Relaxed surfaces of TaPt9Sn2 (P-3m1)

Miller indices refer to the conventional cell with roughly a = 5.6 Å, c = 6.9 Å. A slab's termination, or an adsorbate's site, needn't be the most stable one. Unless it was free, the lattice is the bulk crystal's, which may come from another functional.

A (0001) slab (18 Pt, 4 Sn and 2 Ta atoms), relaxed in RPBE:
24
Lattice="5.7546 0 0 -2.8773 4.9836 0 0 0 26.6602" pbc="T T F"
Sn 2.877 1.661 7.253
Pt 0 1.62 7.58
Pt -1.474 4.174 7.58
Pt 1.474 4.174 7.58
Ta 0 0 9.747
Pt 2.877 0.01 9.846
Pt 1.447 2.487 9.846
Pt 4.308 2.487 9.846
Pt 1.407 0.812 12.111
Pt 4.348 0.812 12.111
Pt 2.877 3.359 12.111
Sn 0 3.322 12.168
Pt 0 1.624 14.55
Sn 2.877 1.661 14.492
Pt -1.471 4.171 14.55
Pt 1.471 4.171 14.55
Pt -1.43 2.497 16.815
Pt 1.43 2.497 16.815
Pt 0 4.974 16.815
Ta 0 0 16.913
Pt 1.403 0.81 19.08
Pt 4.352 0.81 19.08
Pt 2.877 3.364 19.08
Sn 0 3.322 19.407

A (0001) slab with H added as an adsorbate (1 H, 18 Pt, 4 Sn and 2 Ta atoms), relaxed in RPBE with the first 16 atoms held:
25
Lattice="5.7546 0 0 -2.8773 4.9836 0 0 0 26.6602" pbc="T T F"
Sn 2.877 1.661 6.003
Pt 0 1.62 6.33
Pt -1.474 4.174 6.33
Pt 1.474 4.174 6.33
Ta 0 0 8.497
Pt 2.877 0.01 8.596
Pt 1.447 2.487 8.596
Pt 4.308 2.487 8.596
Pt 1.407 0.812 10.861
Pt 4.348 0.812 10.861
Sn 0 3.322 10.918
Pt 2.877 3.359 10.861
Sn 2.877 1.661 13.242
Pt 0 1.624 13.3
Pt -1.471 4.171 13.3
Pt 1.471 4.171 13.3
Ta 0 0.001 15.589
Pt -1.43 2.498 15.574
Pt 1.43 2.498 15.574
Pt 0 4.975 15.574
Pt 1.41 0.815 17.854
Pt 4.344 0.815 17.854
Pt 2.877 3.355 17.854
Sn 0 3.323 18.105
H 0 0.001 18.827

A (0001) slab with H added as an adsorbate (1 H, 18 Pt, 4 Sn and 2 Ta atoms), relaxed in RPBE with the first 16 atoms held:
25
Lattice="5.7546 0 0 -2.8773 4.9836 0 0 0 26.6602" pbc="T T F"
Sn 2.877 1.661 6.003
Pt 0 1.62 6.33
Pt -1.474 4.174 6.33
Pt 1.474 4.174 6.33
Ta 0 0 8.497
Pt 2.877 0.01 8.596
Pt 1.447 2.487 8.596
Pt 4.308 2.487 8.596
Pt 1.407 0.812 10.861
Pt 4.348 0.812 10.861
Sn 0 3.322 10.918
Pt 2.877 3.359 10.861
Sn 2.877 1.661 13.242
Pt 0 1.624 13.3
Pt -1.471 4.171 13.3
Pt 1.471 4.171 13.3
Pt 1.447 2.487 15.547
Pt -1.398 2.465 15.591
Ta -2.868 4.978 15.624
Pt 0.043 4.962 15.591
Pt 1.357 0.849 17.802
Pt 2.821 3.384 17.802
Pt 4.246 0.871 17.94
Sn -0.074 3.365 18.158
H 4.494 0.728 19.503

A (0001) slab with H added as an adsorbate (1 H, 18 Pt, 4 Sn and 2 Ta atoms), relaxed in RPBE with the first 16 atoms held:
25
Lattice="5.7546 0 0 -2.8773 4.9836 0 0 0 26.6602" pbc="T T F"
Sn 2.877 1.661 6.003
Pt 0 1.62 6.33
Pt -1.474 4.174 6.33
Pt 1.474 4.174 6.33
Ta 0 0 8.497
Pt 2.877 0.01 8.596
Pt 1.447 2.487 8.596
Pt 4.308 2.487 8.596
Pt 1.407 0.812 10.861
Pt 4.348 0.812 10.861
Sn 0 3.322 10.918
Pt 2.877 3.359 10.861
Sn 2.877 1.661 13.242
Pt 0 1.624 13.3
Pt -1.471 4.171 13.3
Pt 1.471 4.171 13.3
Ta 0 0 15.588
Pt -1.429 2.498 15.573
Pt 1.429 2.498 15.573
Pt 0 4.972 15.573
Pt 1.374 0.793 17.88
Pt 4.381 0.793 17.88
Pt 2.877 3.397 17.88
Sn 0 3.322 18.18
H 2.877 1.661 18.5

A (0001) slab with S added as an adsorbate (18 Pt, 1 S, 4 Sn and 2 Ta atoms), relaxed in RPBE with the first 16 atoms held:
25
Lattice="5.7546 0 0 -2.8773 4.9836 0 0 0 26.6602" pbc="T T F"
Sn 2.877 1.661 6.003
Pt 0 1.62 6.33
Pt -1.474 4.174 6.33
Pt 1.474 4.174 6.33
Ta 0 0 8.497
Pt 2.877 0.01 8.596
Pt 1.447 2.487 8.596
Pt 4.308 2.487 8.596
Pt 1.407 0.812 10.861
Pt 4.348 0.812 10.861
Sn 0 3.322 10.918
Pt 2.877 3.359 10.861
Sn 2.877 1.661 13.242
Pt 0 1.624 13.3
Pt -1.471 4.171 13.3
Pt 1.471 4.171 13.3
Ta 5.726 0.016 15.614
Pt -1.441 2.526 15.56
Pt 1.418 2.504 15.616
Pt -0.03 4.968 15.56
Pt 4.309 0.835 17.749
Pt 1.4 0.835 17.844
Pt 2.854 3.353 17.844
Sn 0.129 3.248 18.261
S -1.687 4.297 19.707

A (0001) slab with S added as an adsorbate (18 Pt, 1 S, 4 Sn and 2 Ta atoms), relaxed in RPBE with the first 16 atoms held:
25
Lattice="5.7546 0 0 -2.8773 4.9836 0 0 0 26.6602" pbc="T T F"
Sn 2.877 1.661 6.003
Pt 0 1.62 6.33
Pt -1.474 4.174 6.33
Pt 1.474 4.174 6.33
Ta 0 0 8.497
Pt 2.877 0.01 8.596
Pt 1.447 2.487 8.596
Pt 4.308 2.487 8.596
Pt 1.407 0.812 10.861
Pt 4.348 0.812 10.861
Sn 0 3.322 10.918
Pt 2.877 3.359 10.861
Sn 2.877 1.661 13.242
Pt 0 1.624 13.3
Pt -1.471 4.171 13.3
Pt 1.471 4.171 13.3
Ta 0 0 15.602
Pt 2.877 0.002 15.577
Pt 1.44 2.491 15.577
Pt 4.315 2.491 15.577
Pt 1.427 0.824 17.853
Pt 4.328 0.824 17.853
Pt 2.877 3.336 17.853
Sn 0 3.322 18.094
S 0 0 19.611
